Relaxed point defects in CsAgAu2S2 (C2/m)

Each is one defect in a periodic cell, named by the atoms that it adds and removes. Nearby atoms may have rearranged, and its site needn't be the most stable one. Unless it was free, the lattice is the bulk crystal's, which may come from another functional.

One interstitial H atom (Ag8Au16Cs8HS16, charge +1), loosely relaxed in r2SCAN+rVV10:
49
Lattice="10.1272 6.3538 -0.2165 -10.1272 6.3538 0.2165 -0.4879 6.3538 10.4319" pbc="T T T"
Ag 0.024 3.151 0.027
Au 2.544 4.74 -0.04
Au 2.543 7.987 -0.04
Ag 0.028 9.579 0.031
Au 2.642 11.121 0.092
Au -7.488 7.955 0.306
S -1.819 3.223 1.548
S 3.246 6.364 1.452
S -1.816 9.513 1.552
S -7.016 6.362 1.95
H -5.697 6.362 2.336
Cs 4.989 9.371 2.539
Cs -0.145 6.369 2.599
Cs -0.251 12.723 2.666
Cs -5.138 9.715 2.754
S -3.614 6.372 3.607
S 1.59 9.522 3.617
S -8.537 9.567 3.823
S -3.5 12.719 3.861
Ag -0.243 3.247 5.157
Au -2.834 4.817 5.176
Au 2.293 4.789 5.176
Au -2.834 7.922 5.181
Au 2.293 7.944 5.182
Ag -0.241 9.483 5.169
Au 2.269 11.126 5.154
Ag -5.337 6.374 5.322
Au -2.749 11.088 5.331
Au -2.749 14.35 5.33
Au -7.858 7.969 5.367
Ag -5.282 12.72 5.459
S 8.104 9.672 6.544
S 2.985 6.363 6.747
S 2.975 12.726 6.689
S -2.023 9.419 6.769
Cs 4.722 9.606 7.66
Cs -0.379 6.365 7.82
Cs -0.361 12.723 7.837
Cs -5.404 9.482 7.875
S 6.382 12.72 8.726
S 1.385 9.42 8.925
S -3.738 12.724 8.878
S 1.385 16.014 8.924
Au 7.111 11.121 10.245
Ag -5.734 12.716 10.183
Ag 4.566 12.721 10.291
Au -3.059 11.146 10.44
Au -3.061 14.295 10.45
Au -3.019 7.966 10.462

One interstitial H atom (Ag8Au16Cs8HS16, charge -1), relaxed in r2SCAN+rVV10:
49
Lattice="10.1272 6.3538 -0.2165 -10.1272 6.3538 0.2165 -0.4879 6.3538 10.4319" pbc="T T T"
Ag 5.065 6.359 -0.104
Au 7.581 7.909 -0.116
Au 2.599 1.699 -0.019
Au 2.482 4.846 -0.04
Au -2.521 4.656 0.137
Ag 0.045 3.037 0.172
S 3.28 6.407 1.504
S -1.791 9.51 1.523
S -1.824 3.08 1.709
S -7.019 6.24 1.728
Cs 4.899 9.62 2.445
Cs -0.132 6.347 2.565
Cs -0.136 12.675 2.589
Cs -5.187 9.544 2.711
S 1.541 9.499 3.636
S -3.517 6.364 3.701
S -8.591 9.582 3.844
S -3.51 12.732 3.757
Ag 4.816 6.371 5.128
Au 7.334 7.979 5.064
Au 2.265 11.124 5.135
Ag -0.262 3.213 5.227
Au 2.275 4.789 5.185
Au -2.79 7.938 5.248
Au 2.267 7.926 5.18
Ag -0.262 9.509 5.215
Au -2.791 4.796 5.263
Ag -5.334 6.377 5.276
Au -2.791 11.124 5.271
Au -7.857 7.98 5.358
S 8.056 9.574 6.597
S 3.023 6.361 6.73
S 2.996 12.729 6.651
S -2.071 9.517 6.791
Cs 4.64 9.577 7.687
Cs -0.385 12.686 7.819
Cs -0.335 6.43 7.907
Cs -5.421 9.566 7.969
S 6.369 12.723 8.721
S 1.327 15.842 8.759
S 1.205 9.641 8.865
S -3.667 12.545 8.979
Au 7.106 11.11 10.231
Au 2.055 14.292 10.336
Ag -0.493 15.845 10.34
Au 1.997 17.438 10.333
Au -2.938 14.217 10.434
H -6.044 14.841 10.434
Ag -5.577 12.979 10.502
